Relaxed surfaces of AgCr2F7 (Pnma)

Miller indices refer to the conventional cell with roughly a = 5.3 Å, b = 19.3 Å, c = 5.0 Å. A slab's termination, or an adsorbate's site, needn't be the most stable one. Unless it was free, the lattice is the bulk crystal's, which may come from another functional.

A (010) slab (4 Ag, 8 Cr and 28 F atoms), relaxed in r2SCAN:
40
Lattice="4.9705 0 0 0 5.29 0 0 0 33.6346" pbc="T T F"
Ag 0.125 4.33 7.869
F 4.56 2.072 8.348
F 2.831 4.699 8.331
F 0.891 0.31 9.787
F 1.554 2.976 9.777
Cr 4.952 1.954 10.16
Cr 2.483 4.6 10.17
F 3.391 0.937 10.546
F 4.058 3.6 10.528
F 0.546 1.819 12
F 1.93 4.465 12.004
F 3.411 0.925 13.409
F 4.04 3.57 13.404
Cr 4.957 1.956 13.827
Cr 2.496 4.601 13.83
F 0.93 0.338 14.285
F 1.553 2.983 14.282
F 4.452 2.048 15.625
F 3.003 4.69 15.627
Ag 4.966 0.005 16.822
Ag 2.481 2.64 16.813
F 1.967 0.597 18.01
F 0.518 3.245 18.007
F 3.415 2.307 19.35
F 4.038 4.952 19.352
Cr 2.472 0.689 19.808
Cr 0.011 3.334 19.804
F 0.925 1.72 20.225
F 1.555 4.365 20.23
F 3.032 0.826 21.634
F 4.415 3.47 21.63
F 0.906 1.708 23.089
F 1.573 4.335 23.106
Cr 2.467 0.691 23.474
Cr 4.968 3.335 23.465
F 3.376 2.335 23.848
F 4.039 4.959 23.858
F 2.075 0.573 25.286
F 0.346 3.236 25.303
Ag 2.61 3.605 25.766

A (010) slab with CO added as an adsorbate (4 Ag, 1 C, 8 Cr, 28 F and 1 O atoms), relaxed in r2SCAN with the first 33 atoms held:
42
Lattice="4.9705 0 0 0 5.29 0 0 0 33.6346" pbc="T T F"
Ag 0.125 4.33 6.619
F 4.56 2.072 7.098
F 2.831 4.699 7.081
F 0.891 0.31 8.537
F 1.554 2.976 8.527
Cr 4.952 1.954 8.91
Cr 2.483 4.6 8.92
F 3.391 0.937 9.296
F 4.058 3.6 9.278
F 0.546 1.819 10.75
F 1.93 4.465 10.754
F 3.411 0.925 12.159
F 4.04 3.57 12.154
Cr 4.957 1.956 12.577
Cr 2.496 4.601 12.58
F 0.93 0.338 13.035
F 1.553 2.983 13.032
F 4.452 2.048 14.375
F 3.003 4.69 14.377
Ag 4.966 0.005 15.572
Ag 2.481 2.64 15.563
F 1.967 0.597 16.76
F 0.518 3.245 16.757
F 3.415 2.307 18.1
F 4.038 4.952 18.102
Cr 2.472 0.689 18.558
Cr 0.011 3.334 18.554
F 0.925 1.72 18.975
F 1.555 4.365 18.98
F 3.032 0.826 20.384
F 4.415 3.47 20.38
F 0.906 1.708 21.839
F 1.573 4.335 21.856
Cr 2.469 0.691 22.228
Cr 4.966 3.333 22.217
F 4.028 4.947 22.637
F 3.383 2.327 22.654
F 2.028 0.499 24.039
F 0.481 3.24 24.017
Ag 2.525 3.746 24.801
C 3.682 2.689 26.026
O 4.347 1.998 26.621

A (010) slab (4 Ag, 8 Cr and 28 F atoms), relaxed in r2SCAN with the first 20 atoms held:
40
Lattice="4.9705 0 0 0 5.29 0 0 0 32.4404" pbc="T T F"
F 0.593 1.818 12.009
F 1.893 4.463 12.009
F 3.419 0.917 13.406
F 4.037 3.562 13.406
Cr 4.961 1.953 13.828
Cr 2.495 4.598 13.828
F 0.934 0.339 14.293
F 1.551 2.984 14.293
F 4.448 2.044 15.623
F 3.008 4.689 15.623
Ag 0 0 16.817
Ag 2.485 2.645 16.817
F 1.963 0.601 18.012
F 0.522 3.246 18.012
F 3.42 2.306 19.342
F 4.036 4.951 19.342
Cr 2.476 0.692 19.806
Cr 0.009 3.337 19.806
F 0.934 1.728 20.229
F 1.551 4.373 20.229
Ag 2.046 1.587 7.479
Ag 0.438 4.229 7.478
F 4.424 2.122 8.4
F 3.027 4.767 8.401
F 0.929 0.348 9.752
F 1.555 2.994 9.752
Cr 4.946 1.968 10.209
Cr 2.508 4.613 10.209
F 3.401 0.949 10.623
F 4.053 3.594 10.623
F 3.053 0.833 21.614
F 4.403 3.478 21.614
F 0.993 1.793 22.972
F 1.492 4.438 22.972
Cr 2.466 0.72 23.479
Cr 0.02 3.365 23.479
F 3.459 2.322 23.799
F 3.997 4.967 23.799
F 1.934 0.621 25.111
F 0.551 3.266 25.111
